Relaxed structures: TaNb4

In TaNb4, one Ta atom in 5 was replaced by Sc, Ti or Mo. All runs used one cell of 25 atoms, in which the atoms and the lattice relaxed.

TaNb4 (I4/m), relaxed in HSEsol:
{"group": "I4/m", "cell": {"a": 7.32, "c": 3.265}, "sites": [["Nb", "8h", 0.1041, 0.6976, 0.5], ["Ta", "2a", 0, 0, 0]]}

Sc substituting for Ta in TaNb4 (I4/m), 1 in 5, relaxed in r2SCAN:
{"group": "I4/m", "cell": {"a": 7.408, "c": 16.559}, "sites": [["Nb", "8h", 0.1026, 0.3011, 0.5], ["Nb", "16i", 0.1045, 0.3083, 0.1014], ["Nb", "16i", 0.1054, 0.3011, 0.2995], ["Sc", "2a", 0, 0, 0], ["Ta", "4e", 0, 0, 0.2003], ["Ta", "4e", 0, 0, 0.4001]]}

Sc substituting for Ta in TaNb4 (I4/m), 1 in 5, relaxed in PBEsol:
{"group": "I4/m", "cell": {"a": 7.341, "c": 16.397}, "sites": [["Nb", "8h", 0.103, 0.3012, 0.5], ["Nb", "16i", 0.1037, 0.3079, 0.1012], ["Nb", "16i", 0.1049, 0.3011, 0.2995], ["Sc", "2a", 0, 0, 0], ["Ta", "4e", 0, 0, 0.1999], ["Ta", "4e", 0, 0, 0.4]]}

Sc substituting for Ta in TaNb4 (I4/m), 1 in 5, relaxed in HSE06:
{"group": "I4/m", "cell": {"a": 7.387, "c": 16.548}, "sites": [["Nb", "8h", 0.1025, 0.302, 0.5], ["Nb", "16i", 0.1068, 0.3109, 0.1015], ["Nb", "16i", 0.1072, 0.3021, 0.2996], ["Sc", "2a", 0, 0, 0], ["Ta", "4e", 0, 0, 0.2015], ["Ta", "4e", 0, 0, 0.4008]]}

Sc substituting for Ta in TaNb4 (I4/m), 1 in 5, relaxed in HSEsol:
{"group": "I4/m", "cell": {"a": 7.331, "c": 16.423}, "sites": [["Nb", "8h", 0.103, 0.3019, 0.5], ["Nb", "16i", 0.1059, 0.3101, 0.1014], ["Nb", "16i", 0.107, 0.302, 0.2995], ["Sc", "2a", 0, 0, 0], ["Ta", "4e", 0, 0, 0.2012], ["Ta", "4e", 0, 0, 0.4006]]}

Ti substituting for Ta in TaNb4 (I4/m), 1 in 5, relaxed in r2SCAN:
{"group": "I4/m", "cell": {"a": 7.386, "c": 16.478}, "sites": [["Nb", "8h", 0.105, 0.3023, 0.5], ["Nb", "16i", 0.1027, 0.3025, 0.0999], ["Nb", "16i", 0.1041, 0.3015, 0.2996], ["Ta", "4e", 0, 0, 0.199], ["Ta", "4e", 0, 0, 0.3999], ["Ti", "2a", 0, 0, 0]]}

Ti substituting for Ta in TaNb4 (I4/m), 1 in 5, relaxed in PBEsol:
{"group": "I4/m", "cell": {"a": 7.318, "c": 16.342}, "sites": [["Nb", "8h", 0.1047, 0.302, 0.5], ["Nb", "16i", 0.1024, 0.3022, 0.0998], ["Nb", "16i", 0.1036, 0.3014, 0.2997], ["Ta", "4e", 0, 0, 0.199], ["Ta", "4e", 0, 0, 0.3999], ["Ti", "2a", 0, 0, 0]]}

Ti substituting for Ta in TaNb4 (I4/m), 1 in 5, relaxed in HSE06:
{"group": "I4/m", "cell": {"a": 7.363, "c": 16.445}, "sites": [["Nb", "8h", 0.1075, 0.3039, 0.5], ["Nb", "16i", 0.1032, 0.3033, 0.0999], ["Nb", "16i", 0.1056, 0.3023, 0.2996], ["Ta", "4e", 0, 0, 0.1991], ["Ta", "4e", 0, 0, 0.4002], ["Ti", "2a", 0, 0, 0]]}

Ti substituting for Ta in TaNb4 (I4/m), 1 in 5, relaxed in HSEsol:
{"group": "I4/m", "cell": {"a": 7.31, "c": 16.323}, "sites": [["Nb", "8h", 0.1073, 0.3036, 0.5], ["Nb", "16i", 0.1029, 0.3031, 0.0998], ["Nb", "16i", 0.1053, 0.302, 0.2995], ["Ta", "4e", 0, 0, 0.1988], ["Ta", "4e", 0, 0, 0.4001], ["Ti", "2a", 0, 0, 0]]}

Mo substituting for Ta in TaNb4 (I4/m), 1 in 5, relaxed in r2SCAN:
{"group": "I4/m", "cell": {"a": 7.37, "c": 16.485}, "sites": [["Mo", "2a", 0, 0, 0], ["Nb", "8h", 0.0984, 0.3017, 0.5], ["Nb", "16i", 0.1014, 0.2963, 0.0987], ["Nb", "16i", 0.1032, 0.3027, 0.3006], ["Ta", "4e", 0, 0, 0.2025], ["Ta", "4e", 0, 0, 0.3998]]}

Mo substituting for Ta in TaNb4 (I4/m), 1 in 5, relaxed in PBEsol:
{"group": "I4/m", "cell": {"a": 7.302, "c": 16.355}, "sites": [["Mo", "2a", 0, 0, 0], ["Nb", "8h", 0.099, 0.3019, 0.5], ["Nb", "16i", 0.1013, 0.2968, 0.0988], ["Nb", "16i", 0.1028, 0.3025, 0.3005], ["Ta", "4e", 0, 0, 0.2018], ["Ta", "4e", 0, 0, 0.3998]]}

Mo substituting for Ta in TaNb4 (I4/m), 1 in 5, relaxed in HSE06:
{"group": "I4/m", "cell": {"a": 7.348, "c": 16.442}, "sites": [["Mo", "2a", 0, 0, 0], ["Nb", "8h", 0.0979, 0.3023, 0.5], ["Nb", "16i", 0.1021, 0.2959, 0.0984], ["Nb", "16i", 0.1043, 0.3039, 0.301], ["Ta", "4e", 0, 0, 0.2036], ["Ta", "4e", 0, 0, 0.3998]]}

Mo substituting for Ta in TaNb4 (I4/m), 1 in 5, relaxed in HSEsol:
{"group": "I4/m", "cell": {"a": 7.293, "c": 16.332}, "sites": [["Mo", "2a", 0, 0, 0], ["Nb", "8h", 0.0981, 0.3024, 0.5], ["Nb", "16i", 0.1021, 0.2962, 0.0985], ["Nb", "16i", 0.1041, 0.3036, 0.3009], ["Ta", "4e", 0, 0, 0.2033], ["Ta", "4e", 0, 0, 0.3999]]}
